Relaxed structures from a DFT study of these cases:
- a 2-atom Ir cluster on Si(100)-(2×1), with one F on each dimer atom
- a single Ir adatom on Si(100)-(2×1), with one F on each dimer atom
- a 3-atom Ir cluster on Si(100)-(2×1), with one F on each dimer atom

They can include metastable forms and reference structures, such as a clean host or a free molecule. Learned potentials proposed many of the starting structures, and made any amorphous part.

A slab (F8H16Ir3Si56), relaxed in PBEsol with the first 32 atoms held:
83
Lattice="10.8715 0 0 0 10.8715 0 0 0 28.9" pbc="T T F"
H 0.805 0.806 2.004
H 6.239 0.804 2
H 1.912 1.913 2.004
H 7.349 1.915 2
H 3.523 3.524 2.004
H 8.957 3.522 2
H 4.63 4.631 2.004
H 10.067 4.632 2
H 0.803 6.24 2
H 6.241 6.242 2.004
H 7.348 7.349 2.004
H 1.914 7.35 2
H 3.521 8.958 2
H 8.959 8.96 2.004
H 4.631 10.068 2
H 10.066 10.067 2.004
Si 0 0.001 2.927
Si 5.435 0.001 2.927
Si 2.717 2.718 2.927
Si 8.153 2.718 2.927
Si 0 5.436 2.927
Si 5.435 5.436 2.927
Si 2.717 8.154 2.927
Si 8.153 8.154 2.927
Si 4.076 1.36 4.286
Si 9.512 1.36 4.286
Si 1.358 4.077 4.286
Si 6.794 4.077 4.286
Si 4.076 6.795 4.286
Si 9.512 6.795 4.286
Si 1.358 9.513 4.286
Si 6.794 9.513 4.286
Si 5.449 2.697 5.645
Si 8.146 5.433 5.614
Si 2.659 5.464 5.642
Si 0.015 8.133 5.642
Si 8.175 10.834 5.607
Si 2.728 0.008 5.65
Si 0.029 2.722 5.666
Si 5.426 8.189 5.662
Si 4.009 4.053 6.908
Si 6.824 1.271 6.968
Si 1.464 1.428 7.028
Si 9.518 4.118 6.977
Si 6.797 6.791 6.952
Si 9.516 9.482 6.961
Si 1.333 6.81 7.084
Si 4.093 9.57 7.063
Si 0.044 0.003 8.222
Si 5.335 5.469 8.21
Si 8.188 2.682 8.284
Si 8.167 8.108 8.324
Si 10.77 5.463 8.439
Si 2.735 8.196 8.423
Si 5.349 0.142 8.499
Si 2.89 2.712 8.497
Si 6.21 3.534 9.193
Si 1.299 4.045 9.63
Si 9.627 1.315 9.66
Si 4.073 6.754 9.716
Si 6.722 9.347 9.67
Si 1.447 9.703 9.697
Si 9.394 6.803 9.842
Ir 7.314 0.801 9.928
Ir 4.634 1.87 10.081
Si 2.572 0.826 10.531
Si 0.577 2.188 10.883
Si 10.495 8.68 10.871
Si 2.708 5.318 10.976
Si 5.824 7.657 11.023
Si 8.627 10.172 11.088
Ir 6.324 4.075 11.376
Si 7.636 6.077 11.433
Si 4.078 3.576 11.708
Si 6.457 1.826 11.759
F 1.939 6.15 12.124
F 0.275 2.462 12.442
F 5.266 8.19 12.439
F 0.016 8.377 12.401
F 8.517 10.291 12.687
F 8.244 6.521 12.862
F 6.394 1.264 13.242
F 3.646 3.159 13.199

A slab (F8H16Ir3Si56), relaxed in rev-vdW-DF2 with the first 32 atoms held:
83
Lattice="10.8715 0 0 0 10.8715 0 0 0 28.9" pbc="T T F"
H 0.805 0.806 2.004
H 6.239 0.804 2
H 1.912 1.913 2.004
H 7.349 1.915 2
H 3.523 3.524 2.004
H 8.957 3.522 2
H 4.63 4.631 2.004
H 10.067 4.632 2
H 0.803 6.24 2
H 6.241 6.242 2.004
H 7.348 7.349 2.004
H 1.914 7.35 2
H 3.521 8.958 2
H 8.959 8.96 2.004
H 4.631 10.068 2
H 10.066 10.067 2.004
Si 0 0.001 2.927
Si 5.435 0.001 2.927
Si 2.717 2.718 2.927
Si 8.153 2.718 2.927
Si 0 5.436 2.927
Si 5.435 5.436 2.927
Si 2.717 8.154 2.927
Si 8.153 8.154 2.927
Si 4.076 1.36 4.286
Si 9.512 1.36 4.286
Si 1.358 4.077 4.286
Si 6.794 4.077 4.286
Si 4.076 6.795 4.286
Si 9.512 6.795 4.286
Si 1.358 9.513 4.286
Si 6.794 9.513 4.286
Si 5.447 2.7 5.649
Si 8.149 5.43 5.626
Si 8.171 10.838 5.625
Si 2.728 0.008 5.665
Si 0.03 2.72 5.682
Si 2.662 5.461 5.655
Si 0.013 8.135 5.655
Si 5.427 8.187 5.679
Si 4.011 4.05 6.934
Si 6.816 1.286 6.988
Si 9.512 4.111 7.003
Si 6.797 6.781 6.979
Si 9.516 9.483 6.989
Si 1.459 1.416 7.06
Si 1.332 6.809 7.104
Si 4.095 9.573 7.092
Si 5.341 5.449 8.248
Si 0.035 0.001 8.277
Si 8.172 2.689 8.334
Si 8.176 8.094 8.355
Si 5.369 0.15 8.54
Si 2.897 2.703 8.53
Si 10.777 5.449 8.468
Si 2.732 8.2 8.456
Si 6.23 3.561 9.321
Si 9.612 1.328 9.716
Si 1.306 4.034 9.674
Si 4.071 6.75 9.745
Si 6.728 9.327 9.71
Si 1.441 9.692 9.761
Si 9.399 6.781 9.888
Ir 7.324 0.763 10.062
Ir 4.632 1.858 10.168
Si 2.567 0.804 10.657
Si 0.557 2.197 10.957
Si 2.707 5.323 11.02
Si 10.512 8.638 10.952
Si 5.816 7.65 11.068
Si 8.639 10.127 11.207
Ir 6.361 4.029 11.533
Si 7.642 6.069 11.516
Si 4.085 3.599 11.797
Si 6.432 1.754 11.896
F 1.92 6.172 12.154
F 0.216 2.519 12.508
F 5.248 8.209 12.479
F 0.049 8.32 12.48
F 8.516 10.211 12.812
F 8.261 6.597 12.921
F 3.587 3.162 13.271
F 6.323 1.177 13.377
